Relaxed structures from a DFT study of the reaction SiCl2(g) + Cl* → SiCl3* (insertion in a surface bond) at a surface Si atom on Cl-covered Si(110)

They can include metastable forms and reference structures, such as a clean host or a free molecule. Learned potentials proposed many of the starting structures, and made any amorphous part.

A slab (Cl14H12Si61), relaxed in r2SCAN+rVV10 with the first 24 atoms held:
87
Lattice="11.5311 0 0 0 10.8716 0 0 0 27.5" pbc="T T F"
H 0 0.499 6
H 3.844 0.499 6
H 7.687 0.499 6
H 1.922 3.578 6
H 5.766 3.578 6
H 9.609 3.578 6
H 0 5.934 6
H 3.844 5.934 6
H 7.687 5.934 6
H 1.922 9.014 6
H 5.766 9.014 6
H 9.609 9.014 6
Si 0 1.359 7.217
Si 3.844 1.359 7.217
Si 7.687 1.359 7.217
Si 1.922 2.718 7.217
Si 5.766 2.718 7.217
Si 9.609 2.718 7.217
Si 0 6.795 7.217
Si 3.844 6.795 7.217
Si 7.687 6.795 7.217
Si 1.922 8.154 7.217
Si 5.766 8.154 7.217
Si 9.609 8.154 7.217
Si 0 0.003 9.14
Si 3.843 0.001 9.139
Si 7.688 0.002 9.139
Si 1.922 4.081 9.12
Si 5.766 4.083 9.116
Si 9.609 4.08 9.121
Si 0 5.438 9.139
Si 3.843 5.439 9.14
Si 7.688 5.438 9.14
Si 1.921 9.516 9.12
Si 5.766 9.516 9.121
Si 9.61 9.517 9.119
Si 1.922 2.716 11.027
Si 5.766 2.713 11.016
Si 9.61 2.715 11.028
Si 1.921 8.15 11.025
Si 5.766 8.149 11.027
Si 9.61 8.15 11.023
Si 0.001 1.365 11.068
Si 3.843 1.365 11.065
Si 7.688 1.365 11.066
Si 0 6.8 11.066
Si 3.843 6.801 11.069
Si 7.688 6.8 11.067
Si 1.921 4.1 12.913
Si 5.766 4.102 12.894
Si 9.61 4.098 12.916
Si 1.919 9.531 12.912
Si 5.765 9.53 12.915
Si 9.612 9.532 12.909
Si -0.001 5.429 12.991
Si 3.843 5.428 12.993
Si 7.689 5.428 12.991
Si 0.001 10.864 12.991
Si 3.842 10.857 12.983
Si 7.688 10.857 12.986
Si 5.766 2.692 14.729
Si 3.838 1.413 14.849
Si 1.92 2.714 14.772
Si 9.61 2.712 14.777
Si 1.923 8.145 14.774
Si 5.765 8.144 14.777
Si 9.609 8.147 14.768
Si 0 1.417 14.864
Si 7.693 1.412 14.854
Si 0 6.853 14.864
Si 3.843 6.851 14.87
Si 7.688 6.852 14.865
Cl 5.763 3.753 16.49
Cl 9.602 9.165 16.542
Cl 1.94 3.709 16.556
Cl 9.595 3.702 16.563
Cl 5.768 9.147 16.559
Cl 1.925 9.157 16.551
Cl 0.005 0.813 16.827
Cl 3.859 0.818 16.817
Cl 7.667 0.822 16.824
Cl 7.695 6.246 16.827
Cl 11.525 6.238 16.823
Cl 3.84 6.25 16.834
Si 5.759 2.587 19.429
Cl 4.149 3.891 19.712
Cl 7.381 3.878 19.708

A slab (Cl14H12Si61), relaxed in r2SCAN+rVV10 with the first 24 atoms held:
87
Lattice="11.5311 0 0 0 10.8716 0 0 0 27.5" pbc="T T F"
H 0 0.499 6
H 3.844 0.499 6
H 7.687 0.499 6
H 1.922 3.578 6
H 5.766 3.578 6
H 9.609 3.578 6
H 0 5.934 6
H 3.844 5.934 6
H 7.687 5.934 6
H 1.922 9.014 6
H 5.766 9.014 6
H 9.609 9.014 6
Si 0 1.359 7.217
Si 3.844 1.359 7.217
Si 7.687 1.359 7.217
Si 1.922 2.718 7.217
Si 5.766 2.718 7.217
Si 9.609 2.718 7.217
Si 0 6.795 7.217
Si 3.844 6.795 7.217
Si 7.687 6.795 7.217
Si 1.922 8.154 7.217
Si 5.766 8.154 7.217
Si 9.609 8.154 7.217
Si 0 -0.001 9.129
Si 1.922 4.077 9.132
Si 5.766 4.079 9.128
Si 9.609 4.077 9.132
Si 0 5.434 9.127
Si 3.843 5.435 9.128
Si 7.688 5.435 9.129
Si 1.921 9.513 9.131
Si 5.766 9.513 9.132
Si 9.61 9.513 9.131
Si 3.844 10.87 9.128
Si 7.688 10.87 9.126
Si 0 1.364 11.043
Si 3.844 1.363 11.042
Si 7.688 1.363 11.039
Si 5.766 2.712 11.042
Si 0.001 6.799 11.04
Si 3.843 6.8 11.041
Si 7.689 6.8 11.044
Si 1.921 8.149 11.048
Si 5.766 8.148 11.05
Si 9.611 8.149 11.049
Si 1.922 2.713 11.052
Si 9.61 2.714 11.05
Si 5.766 4.096 12.941
Si 0 5.422 12.941
Si 3.842 5.421 12.941
Si 7.69 5.422 12.946
Si 0 10.858 12.945
Si 3.844 10.852 12.94
Si 7.688 10.851 12.935
Si 1.921 4.092 12.959
Si 9.61 4.092 12.957
Si 1.92 9.527 12.954
Si 5.766 9.524 12.958
Si 9.611 9.526 12.956
Si 0 1.388 14.809
Si 3.842 1.388 14.797
Si 7.691 1.383 14.793
Si 1.921 2.684 14.826
Si 5.768 2.675 14.79
Si 9.61 2.684 14.822
Si 0 6.824 14.802
Si 3.844 6.823 14.802
Si 7.689 6.822 14.811
Si 1.923 8.119 14.817
Si 5.766 8.116 14.825
Si 9.609 8.12 14.822
Cl 3.861 0.559 16.671
Cl 7.672 0.552 16.662
Cl 11.528 0.556 16.678
Cl 1.932 3.434 16.732
Cl 9.592 3.437 16.726
Cl 5.773 3.469 16.687
Cl 0.001 5.977 16.665
Cl 3.834 5.99 16.672
Cl 7.696 5.999 16.685
Cl 1.928 8.889 16.715
Cl 5.759 8.878 16.724
Cl 9.609 8.887 16.72
Si 5.533 2 19.667
Cl 7.501 2.667 19.844
Cl 5.803 10.801 19.753
